Relaxed crystal structures

MgCd3Te4 (Amm2), relaxed in HSEsol:
{"group": "Amm2", "cell": {"a": 4.581, "b": 9.151, "c": 12.933}, "sites": [["Mg", "2a", 0, 0, 0], ["Cd", "2a", 0, 0, 0.4986], ["Cd", "4e", 0.5, 0.2493, 0.2492], ["Te", "2b", 0.5, 0, 0.1224], ["Te", "2b", 0.5, 0, 0.624], ["Te", "4d", 0, 0.2479, 0.875]]}

PbMg7Cd24Te32 (Fmm2), relaxed in HSEsol:
{"group": "Fmm2", "cell": {"a": 18.395, "b": 18.416, "c": 25.793}, "sites": [["Pb", "4a", 0, 0, 0], ["Mg", "4a", 0, 0, 0.4986], ["Mg", "8b", 0.25, 0.25, 0.2489], ["Mg", "8c", 0, 0.2454, 0.4982], ["Mg", "8d", 0.2496, 0, 0.2484], ["Cd", "4a", 0, 0, 0.2476], ["Cd", "4a", 0, 0, 0.7478], ["Cd", "8b", 0.25, 0.25, 0.4978], ["Cd", "8c", 0, 0.2497, 0.7479], ["Cd", "8d", 0.2464, 0, 0.4981], ["Cd", "16e", 0.1249, 0.1249, 0.373], ["Cd", "16e", 0.1246, 0.1246, 0.6234], ["Cd", "16e", 0.1271, 0.1269, 0.1252], ["Cd", "16e", 0.127, 0.1274, 0.8713], ["Te", "8c", 0, 0.1229, 0.5604], ["Te", "8c", 0, 0.1251, 0.3102], ["Te", "8c", 0, 0.1249, 0.8107], ["Te", "8c", 0, 0.1387, 0.0661], ["Te", "8d", 0.1221, 0, 0.4355], ["Te", "8d", 0.126, 0, 0.1858], ["Te", "8d", 0.1263, 0, 0.6865], ["Te", "8d", 0.1346, 0, 0.9305], ["Te", "16e", 0.124, 0.2498, 0.436], ["Te", "16e", 0.1266, 0.2481, 0.6872], ["Te", "16e", 0.2482, 0.1252, 0.3089], ["Te", "16e", 0.2498, 0.125, 0.5606]]}

BaMg7Cd24Te32 (Fmm2), relaxed in HSEsol:
{"group": "Fmm2", "cell": {"a": 18.417, "b": 18.461, "c": 25.852}, "sites": [["Ba", "4a", 0, 0, 0], ["Mg", "4a", 0, 0, 0.4958], ["Mg", "8b", 0.25, 0.25, 0.2464], ["Mg", "8c", 0, 0.2427, 0.4953], ["Mg", "8d", 0.249, 0, 0.2451], ["Cd", "4a", 0, 0, 0.2443], ["Cd", "4a", 0, 0, 0.7453], ["Cd", "8b", 0.25, 0.25, 0.4948], ["Cd", "8c", 0, 0.2493, 0.7452], ["Cd", "8d", 0.2442, 0, 0.4946], ["Cd", "16e", 0.1244, 0.1251, 0.3701], ["Cd", "16e", 0.1248, 0.124, 0.6205], ["Cd", "16e", 0.1283, 0.1291, 0.1236], ["Cd", "16e", 0.1286, 0.1279, 0.8672], ["Te", "8c", 0, 0.1212, 0.5579], ["Te", "8c", 0, 0.1251, 0.3068], ["Te", "8c", 0, 0.1248, 0.8081], ["Te", "8c", 0, 0.1484, 0.0676], ["Te", "8d", 0.1204, 0, 0.4321], ["Te", "8d", 0.1257, 0, 0.1821], ["Te", "8d", 0.1263, 0, 0.6838], ["Te", "8d", 0.1412, 0, 0.9243], ["Te", "16e", 0.124, 0.2499, 0.4328], ["Te", "16e", 0.1272, 0.2462, 0.6852], ["Te", "16e", 0.2466, 0.1253, 0.3052], ["Te", "16e", 0.2498, 0.1249, 0.5576]]}

Mg7HgCd24Te32 (Fmm2), relaxed in HSEsol:
{"group": "Fmm2", "cell": {"a": 18.337, "b": 18.347, "c": 25.709}, "sites": [["Mg", "4a", 0, 0, 0], ["Mg", "8b", 0.25, 0.25, 0.2499], ["Mg", "8c", 0, 0.2499, 0.4996], ["Mg", "8d", 0.2499, 0, 0.2499], ["Hg", "4a", 0, 0, 0.4996], ["Cd", "4a", 0, 0, 0.2491], ["Cd", "4a", 0, 0, 0.7492], ["Cd", "8b", 0.25, 0.25, 0.4992], ["Cd", "8c", 0, 0.25, 0.2492], ["Cd", "8d", 0.2499, 0, 0.9994], ["Cd", "16e", 0.1245, 0.125, 0.1245], ["Cd", "16e", 0.1255, 0.1254, 0.3743], ["Cd", "16e", 0.1248, 0.1249, 0.6247], ["Cd", "16e", 0.1254, 0.1249, 0.8746], ["Te", "8c", 0, 0.1252, 0.061], ["Te", "8c", 0, 0.125, 0.3119], ["Te", "8c", 0, 0.125, 0.812], ["Te", "8c", 0, 0.1258, 0.5618], ["Te", "8d", 0.1239, 0, 0.9375], ["Te", "8d", 0.1251, 0, 0.4367], ["Te", "8d", 0.126, 0, 0.1874], ["Te", "8d", 0.1261, 0, 0.6876], ["Te", "16e", 0.124, 0.25, 0.4374], ["Te", "16e", 0.126, 0.2498, 0.1876], ["Te", "16e", 0.25, 0.125, 0.062], ["Te", "16e", 0.2498, 0.125, 0.811]]}

Mg7Cd24ZnTe32 (Fmm2), relaxed in HSEsol:
{"group": "Fmm2", "cell": {"a": 18.3, "b": 18.318, "c": 25.651}, "sites": [["Mg", "4a", 0, 0, 0], ["Mg", "8b", 0.25, 0.25, 0.25], ["Mg", "8c", 0, 0.2479, 0.5], ["Mg", "8d", 0.2497, 0, 0.2503], ["Cd", "4a", 0, 0, 0.2491], ["Cd", "4a", 0, 0, 0.7495], ["Cd", "8b", 0.25, 0.25, 0.4993], ["Cd", "8c", 0, 0.2497, 0.7491], ["Cd", "8d", 0.2478, 0, 0.4993], ["Cd", "16e", 0.1235, 0.1238, 0.6237], ["Cd", "16e", 0.1243, 0.1241, 0.3756], ["Cd", "16e", 0.1244, 0.1253, 0.1246], ["Cd", "16e", 0.1257, 0.1248, 0.8747], ["Zn", "4a", 0, 0, 0.4998], ["Te", "8c", 0, 0.1195, 0.5586], ["Te", "8c", 0, 0.1251, 0.3118], ["Te", "8c", 0, 0.125, 0.8123], ["Te", "8c", 0, 0.1261, 0.0608], ["Te", "8d", 0.1188, 0, 0.44], ["Te", "8d", 0.1251, 0, 0.938], ["Te", "8d", 0.126, 0, 0.1873], ["Te", "8d", 0.1261, 0, 0.6878], ["Te", "16e", 0.1239, 0.25, 0.4376], ["Te", "16e", 0.1259, 0.249, 0.687], ["Te", "16e", 0.249, 0.1249, 0.3117], ["Te", "16e", 0.2499, 0.125, 0.5621]]}

Mg7Cd24BeTe32 (Fmm2), relaxed in HSEsol:
{"group": "Fmm2", "cell": {"a": 18.253, "b": 18.277, "c": 25.581}, "sites": [["Mg", "4a", 0, 0, 0], ["Mg", "8b", 0.25, 0.25, 0.2502], ["Mg", "8c", 0, 0.2453, 0.5004], ["Mg", "8d", 0.2494, 0, 0.2507], ["Cd", "4a", 0, 0, 0.249], ["Cd", "4a", 0, 0, 0.7498], ["Cd", "8b", 0.25, 0.25, 0.4993], ["Cd", "8c", 0, 0.2494, 0.7489], ["Cd", "8d", 0.2447, 0, 0.4993], ["Cd", "16e", 0.1218, 0.1222, 0.6223], ["Cd", "16e", 0.1227, 0.1225, 0.3772], ["Cd", "16e", 0.1243, 0.1257, 0.1246], ["Cd", "16e", 0.1263, 0.1246, 0.8749], ["Be", "4a", 0, 0, 0.5], ["Te", "8c", 0, 0.1121, 0.5548], ["Te", "8c", 0, 0.1251, 0.3117], ["Te", "8c", 0, 0.125, 0.8128], ["Te", "8c", 0, 0.1273, 0.0603], ["Te", "8d", 0.1111, 0, 0.4438], ["Te", "8d", 0.1262, 0, 0.1872], ["Te", "8d", 0.1262, 0, 0.6881], ["Te", "8d", 0.1266, 0, 0.9387], ["Te", "16e", 0.1237, 0.2499, 0.4378], ["Te", "16e", 0.1258, 0.2475, 0.6863], ["Te", "16e", 0.2474, 0.1248, 0.3125], ["Te", "16e", 0.2497, 0.125, 0.5621]]}

SrMg7Cd24Te32 (Fmm2), relaxed in HSEsol:
{"group": "Fmm2", "cell": {"a": 18.401, "b": 18.427, "c": 25.825}, "sites": [["Sr", "4a", 0, 0, 0], ["Mg", "4a", 0, 0, 0.4984], ["Mg", "8b", 0.25, 0.25, 0.2485], ["Mg", "8c", 0, 0.2446, 0.4981], ["Mg", "8d", 0.2493, 0, 0.2478], ["Cd", "4a", 0, 0, 0.247], ["Cd", "4a", 0, 0, 0.7478], ["Cd", "8b", 0.25, 0.25, 0.4974], ["Cd", "8c", 0, 0.2495, 0.7478], ["Cd", "8d", 0.2452, 0, 0.4974], ["Cd", "16e", 0.1248, 0.1242, 0.623], ["Cd", "16e", 0.1246, 0.1252, 0.3727], ["Cd", "16e", 0.1273, 0.128, 0.1253], ["Cd", "16e", 0.128, 0.1273, 0.8704], ["Te", "8c", 0, 0.1222, 0.5603], ["Te", "8c", 0, 0.125, 0.3096], ["Te", "8c", 0, 0.1249, 0.8107], ["Te", "8c", 0, 0.1412, 0.0668], ["Te", "8d", 0.1211, 0, 0.4349], ["Te", "8d", 0.1259, 0, 0.185], ["Te", "8d", 0.1262, 0, 0.6863], ["Te", "8d", 0.1374, 0, 0.9289], ["Te", "16e", 0.124, 0.2499, 0.4355], ["Te", "16e", 0.1267, 0.2473, 0.6872], ["Te", "16e", 0.2473, 0.1253, 0.3081], ["Te", "16e", 0.2498, 0.1249, 0.5602]]}

CaMg7Cd24Te32 (Fmm2), relaxed in HSEsol:
{"group": "Fmm2", "cell": {"a": 18.378, "b": 18.396, "c": 25.784}, "sites": [["Ca", "4a", 0, 0, 0], ["Mg", "4a", 0, 0, 0.4992], ["Mg", "8b", 0.25, 0.25, 0.2493], ["Mg", "8c", 0, 0.2464, 0.4991], ["Mg", "8d", 0.2495, 0, 0.2489], ["Cd", "4a", 0, 0, 0.248], ["Cd", "4a", 0, 0, 0.7486], ["Cd", "8b", 0.25, 0.25, 0.4983], ["Cd", "8c", 0, 0.2496, 0.7486], ["Cd", "8d", 0.2467, 0, 0.4983], ["Cd", "16e", 0.1249, 0.1252, 0.3736], ["Cd", "16e", 0.1247, 0.1245, 0.6238], ["Cd", "16e", 0.1264, 0.127, 0.1253], ["Cd", "16e", 0.1272, 0.1265, 0.8721], ["Te", "8c", 0, 0.1232, 0.5609], ["Te", "8c", 0, 0.125, 0.3107], ["Te", "8c", 0, 0.1249, 0.8115], ["Te", "8c", 0, 0.1352, 0.0649], ["Te", "8d", 0.122, 0, 0.436], ["Te", "8d", 0.126, 0, 0.1862], ["Te", "8d", 0.1261, 0, 0.687], ["Te", "8d", 0.1327, 0, 0.9323], ["Te", "16e", 0.124, 0.25, 0.4365], ["Te", "16e", 0.1264, 0.2482, 0.6876], ["Te", "16e", 0.2483, 0.1252, 0.3094], ["Te", "16e", 0.2499, 0.125, 0.5611]]}
